Relaxed structures: amorphous Si77Mg23 oxynitride with 38% N

A learned potential made each cell by melting and quenching, and DFT then relaxed it at 0 K.

A cell of the glass, with its volume free (Mg9N22O36Si30), relaxed in r2SCAN+rVV10:
97
Lattice="10.6467 0 0 0 10.6467 0 0 0 10.6467" pbc="T T T"
Si 0.149 3.841 0.129
Si 5.219 2.879 0.278
O 7.917 6.021 0.296
Si 8.053 2.355 0.383
Si 2.062 7.896 0.352
Si 10.007 9.036 0.522
N 3.461 8.656 0.578
O 2.124 6.259 0.728
Mg 7.278 10.427 0.937
Si 7.195 4.813 1.039
Si 4.945 8.926 1.046
O 2.79 1.113 1.238
N 0.694 8.426 1.473
N 0.122 4.639 1.638
O 8.932 9.622 1.581
O 7.833 1.461 1.719
O 5.805 5.424 1.662
N 5.014 2.552 1.903
Si 1.588 5.477 2.033
N 5.22 10.413 1.992
Si 4.137 1.081 2.18
N 8.091 4.004 2.202
N 5.68 8.051 2.343
O 2.523 4.268 2.512
Si 9.61 4.232 2.826
Si 5.993 6.511 2.938
Mg 6.877 2.524 3.026
Mg 4.339 4.179 3.119
Si 0.688 8.002 3.15
O 1.413 6.565 3.253
O 7.559 6.651 3.397
Si 5.589 9.394 3.436
O 10.307 2.783 3.478
Mg 8.859 9.747 3.551
O 3.657 1.069 3.722
Mg 1.759 2.993 3.837
O 9.769 7.918 3.773
O 9.689 5.309 4.047
O 7.021 9.913 4.022
N 5.102 5.73 4.093
Si 8.83 6.644 4.364
O 1.274 8.977 4.404
O 4.616 9.242 4.664
Si 9.676 2.055 4.849
N 6.068 2.23 4.85
N 3.527 3.244 4.864
N 9.272 0.404 5.137
Si 4.393 1.817 5.054
O 8.474 3.072 5.196
O 1.373 4.423 5.451
Mg 7.001 0.431 5.627
Si 5.418 5.642 5.713
N 0.431 1.944 5.898
O 8.494 6.901 5.911
Si 2.962 4.24 6.027
Si 1.544 8.901 6.008
Si 7.025 3.071 6.102
O 4.129 0.939 6.341
O 5.975 7.073 6.314
Mg 4.528 8.434 6.372
N 6.706 4.754 6.451
O 3.982 5.358 6.484
Si 10.303 0.493 6.566
Si 0.819 3.392 6.643
N 2.611 7.916 6.71
Si 7.414 6.364 7.142
N 0.694 9.885 7.097
N 7.092 1.859 7.268
O 2.295 3.498 7.429
O 10.225 3.937 7.45
O 0.667 6.376 7.54
O 9.525 0.9 7.932
Mg 3.998 0.512 8.137
Si 2.05 7.12 8.139
O 4.93 9.401 8.055
Si 10.245 5.38 8.215
O 7.427 9.998 8.179
Si 7.931 0.916 8.316
N 8.68 5.862 8.319
N 6.905 7.403 8.606
O 3.004 6.054 8.812
Si 6.288 8.961 8.794
Si 1.125 9.898 8.988
N 2.231 0.525 9.16
Mg 2.844 4.25 9.234
N 1.533 8.255 9.352
Si 8.201 6.877 9.594
O 0.229 5.009 9.673
N 4.034 2.517 9.829
O 7.741 1.113 9.95
O 10.564 10.161 10.1
O 9.23 7.991 10.173
Si 2.573 1.65 10.344
O 1.538 2.996 10.43
O 6.13 9.228 10.454
O 9.529 2.866 10.606
N 6.761 3.497 10.619

A cell of the glass, with its volume free (Mg9N22O36Si30), relaxed in r2SCAN+rVV10:
97
Lattice="10.3869 0 0 0 10.3869 0 0 0 10.3869" pbc="T T T"
N 1.518 0.238 0.142
Si 0.471 6.676 0.184
N 0.933 5.035 0.317
Si 2.045 1.823 0.365
O 1.698 7.636 0.502
O 4.407 7.364 1.047
O 3.48 4.826 1.087
Si 4.776 5.789 1.127
Mg 8.061 7.872 1.06
O 9.272 9.387 1.063
O 7.222 3.309 1.192
O 4.85 9.702 1.237
Si 4.466 0.862 1.349
O 9.673 6.684 1.305
O 9.455 1.546 1.543
Si 1.972 4.478 1.586
N 1.817 2.784 1.794
Mg 1.538 9.191 1.823
Mg 9.07 3.36 1.874
O 5.805 1.505 2.14
Si 9.333 0.131 2.24
Si 4.432 8.482 2.286
O 3.312 0.885 2.525
Mg 5.813 3.489 2.562
N 5.513 5.514 2.64
Si 9.437 6.247 2.882
O 7.872 10.35 3.04
O 1.872 5.021 3.125
N 7.99 7.056 3.072
Si 2.741 2.259 3.214
O 9.571 4.657 3.173
N 3.033 8.565 3.152
N 0.118 10.071 3.339
Si 6.7 0.999 3.436
N 5.656 8.212 3.446
O 4.014 3.218 3.476
Si 6.421 6.687 3.535
O 0.155 7.102 3.713
Mg 3.665 5.147 3.913
O 7.411 2.372 4.083
O 5.665 0.362 4.449
Mg 8.771 8.663 4.39
Mg 0.685 4.096 4.468
Si 0.851 0.413 4.646
N 1.634 2.026 4.559
Si 3.051 8.695 4.856
Si 5.829 9.158 4.924
O 6.366 6.169 5.094
O 2.155 9.993 5.195
Si 0.667 7.212 5.277
O 2.263 7.335 5.374
O 7.267 8.949 5.522
Si 7.546 2.858 5.704
O 0.288 5.641 5.786
O 6.221 3.721 5.884
O 8.852 3.86 5.937
N 3.916 5.103 5.9
N 10.216 8.475 5.882
N 4.45 8.925 5.909
Si 5.546 5.19 6.066
N 0.129 0.831 6.214
Si 1.602 1.865 6.508
O 1.793 3.513 6.634
O 7.521 1.607 6.712
Si 9.528 5.083 6.837
Si 10.043 9.668 7.008
Si 3.02 4.541 7.236
O 8.62 6.348 7.233
Si 4.539 9.315 7.643
O 6.005 5.512 7.678
N 2.513 1.205 7.827
O 8.73 9.06 7.892
N 5.263 0.608 8.056
O 10.218 4.438 8.123
Si 6.832 1.405 8.226
N 4.087 3.46 8.162
O 2.566 5.698 8.238
O 5.4 8.012 8.248
Si 8.773 7.505 8.429
O 0.488 9.851 8.406
N 3.14 9.074 8.545
Si 4.001 1.763 8.561
Si 5.433 4.258 8.802
N 6.591 3.07 8.899
Si 6.147 6.774 8.929
Si 2.007 10.225 8.879
O 10.207 7.126 9.153
Mg 2.974 7.25 9.327
N 7.967 1.129 9.48
O 1.224 2.692 9.596
Si 0.23 3.949 9.597
N 7.588 7.228 9.579
N 5.387 5.563 9.932
Mg 9.717 0.227 9.96
Si 7.72 2.696 10.138
O 9.166 3.559 10.22
N 3.814 1.699 10.365

A cell of the glass, with its volume free (Mg9N22O36Si30), relaxed in r2SCAN+rVV10:
97
Lattice="10.5707 0 0 0 10.5707 0 0 0 10.5707" pbc="T T T"
O 0.698 2.781 0.373
O 5.199 0.703 0.625
Mg 8.617 6.343 0.611
O 10.1 7.671 0.601
Mg 3.621 10.087 0.598
N 10.276 0.115 0.73
Si 1.053 7.221 0.705
Si 1.006 1.119 0.793
Mg 2.38 3.997 0.847
N 8.923 4.217 0.805
O 7.75 10.448 0.821
Mg 6.517 8.878 1.114
O 2.27 8.199 1.16
O 6.747 2.484 1.566
O 1.279 5.851 1.576
O 4.63 8.692 1.613
Si 9.003 0.321 1.792
Si 5.705 1.316 2.035
Si 8.173 3.257 1.988
N 7.48 7.37 2.24
O 1.483 1.345 2.316
Si 3.449 7.872 2.348
O 8.944 1.854 2.397
O 6.303 0.077 2.956
O 4.592 1.974 3.007
N 2.073 3.865 2.966
N 3.609 6.297 2.96
O 8.975 9.758 3.038
Si 2.071 5.514 3.077
N 7.787 4.379 3.249
Si 7.748 6.107 3.32
Si 8.282 8.386 3.498
Si 1.512 2.387 3.581
O 2.757 8.727 3.586
N 9.144 6.99 4.049
O 0.035 2.475 4.368
N 1.265 6.395 4.376
Si 4.037 1.718 4.537
Si 6.334 10.331 4.559
N 2.424 1.556 4.698
Mg 4.646 5.95 4.737
N 6.93 8.7 4.696
Si 2.112 7.905 4.836
N 6.879 5.974 4.871
Si 7.743 4.458 5.01
Si 10.244 6.122 5.012
N 4.853 0.322 5.226
O 7.499 0.696 5.217
O 4.472 3.082 5.42
N 9.426 4.634 5.442
O 3.41 7.398 5.723
Si 10.156 3.1 5.779
Si 6.847 7.429 5.879
N 1.398 8.987 5.897
N 6.994 3.369 6.009
Mg 1.799 0.381 6.115
O 9.332 9.314 6.089
Si 7.504 1.772 6.417
O 10.407 6.82 6.524
O 5.443 6.866 6.539
O 0.924 3.407 6.634
Si 0.056 8.464 6.632
Si 5.446 3.139 6.729
N 9.175 2.046 6.759
Si 4.732 0.329 6.974
Si 4.269 7.869 7.054
O 5.028 9.285 7.268
N 5.985 1.553 7.392
N 7.569 7.825 7.39
N 3.227 0.64 7.576
Si 8.589 9.187 7.554
O 4.84 4.284 7.666
O 2.072 5.4 7.791
Si 1.409 3.945 8.05
O 0.634 0.923 8.093
Si 9.569 1.234 8.224
O 10.105 8.516 8.243
O 3.54 7.468 8.419
N 8.43 10.564 8.445
Mg 10.361 6.373 8.523
Si 2.219 1.196 8.772
O 2.311 2.862 8.784
Si 7.314 6.977 8.911
O 0.113 4.357 9.041
O 5.991 6.088 9.121
Si 2.811 6.159 9.073
O 8.613 6.066 9.189
Si 5.146 4.658 9.289
O 9.14 2.259 9.461
O 1.413 6.788 9.718
O 5.981 3.444 9.829
Mg 6.682 1.674 10.034
N 3.647 5.104 10.043
O 7.434 8.128 10.057
Mg 9.172 9.351 10.245
N 2.273 0.665 10.34
Si 9.916 3.459 10.271

A cell of the glass, with its volume free (Mg9N22O36Si30), relaxed in r2SCAN+rVV10:
97
Lattice="10.458 0 0 0 10.458 0 0 0 10.458" pbc="T T T"
Si 4.967 6.397 0.134
Si 2.117 0.624 0.264
N 6.071 2.776 0.272
O 2.936 9.545 0.317
N 8.732 1.268 0.561
Si 6.439 4.43 0.555
O 5.054 8.019 0.599
Si 4.634 9.629 0.584
N 3.526 1.527 0.682
N 8.086 4.033 0.689
O 10.132 9.149 0.692
N 9.501 6.591 0.839
Mg 2.806 7.697 0.958
Si 9.506 4.861 1.089
O 0.959 0.768 1.401
O 5.345 5.354 1.479
Si 10.192 7.863 1.742
O 1.293 7.241 2.085
O 7.61 10.029 2.064
Si 8.351 1.06 2.216
N 4.905 10.129 2.22
Si 3.861 1.066 2.41
O 10.04 4.495 2.574
O 2.634 4.94 2.582
O 3.618 7.337 2.916
Si 6.323 9.478 2.944
O 9.746 1.133 2.995
O 7.242 1.95 3.005
O 6.65 7.893 2.999
O 2.527 0.406 3.113
Si 1 1.175 3.059
O 1.415 2.756 3.14
Mg 5.863 6.033 3.242
Si 2.308 6.422 3.175
O 9.793 8.308 3.242
N 4.174 2.518 3.26
Si 2.776 3.56 3.424
N 7.44 4.699 3.571
Si 9.082 4.464 3.903
Mg 8.318 7.418 4.123
Si 7.236 3.114 4.223
O 6.228 10.074 4.47
O 9.507 5.85 4.705
Mg 4.127 8.147 4.703
O 0.699 0.855 4.761
N 8.955 2.982 4.792
N 1.855 6.282 4.798
O 8.721 0.098 5.046
Si 4.507 2.697 4.968
O 5.361 6.604 4.978
N 3.206 3.901 5.089
Mg 0.643 9.287 5.09
Si 9.665 1.472 5.272
N 6.082 2.981 5.426
O 2.597 8.981 5.46
Si 0.328 6.287 5.618
Si 7.374 9.839 5.623
O 3.997 1.423 5.831
N 7.644 8.194 5.9
Si 2.377 5.049 6.005
Si 6.16 7.306 6.195
O 10.449 7.742 6.173
O 0.771 4.968 6.498
O 5.101 8.495 6.551
O 7.111 0.228 7.034
N 9.8 1.363 7.006
Si 2.619 9.194 7.05
O 1.108 9.864 7.192
O 6.487 6.126 7.267
Si 3.569 1.497 7.388
O 2.001 1.942 7.408
O 3.065 5.493 7.415
Mg 6.256 3.123 7.48
Mg 9.142 8.272 7.588
Si 0.796 0.925 7.783
O 3.597 10.328 7.755
Si 8.405 0.943 7.954
O 2.873 7.968 8.026
Mg 5.54 9.596 8.075
N 4.595 2.283 8.422
N 8.863 6.478 8.541
N 7.765 2.336 8.616
Si 2.609 6.493 8.657
Si 7.202 6.587 8.69
O 6.792 8.173 8.908
N 8.938 10.082 8.936
O 1.019 6.68 9.027
N 0.919 0.71 9.493
Si 10.072 6.123 9.609
N 6.294 5.678 9.811
N 5.548 0.062 9.951
Si 4.917 1.741 10.001
N 3.407 6.276 10.094
O 10.429 4.6 10.205
Mg 7.402 9.532 10.234
Si 9.925 0.131 10.288
Si 7.79 2.53 10.276
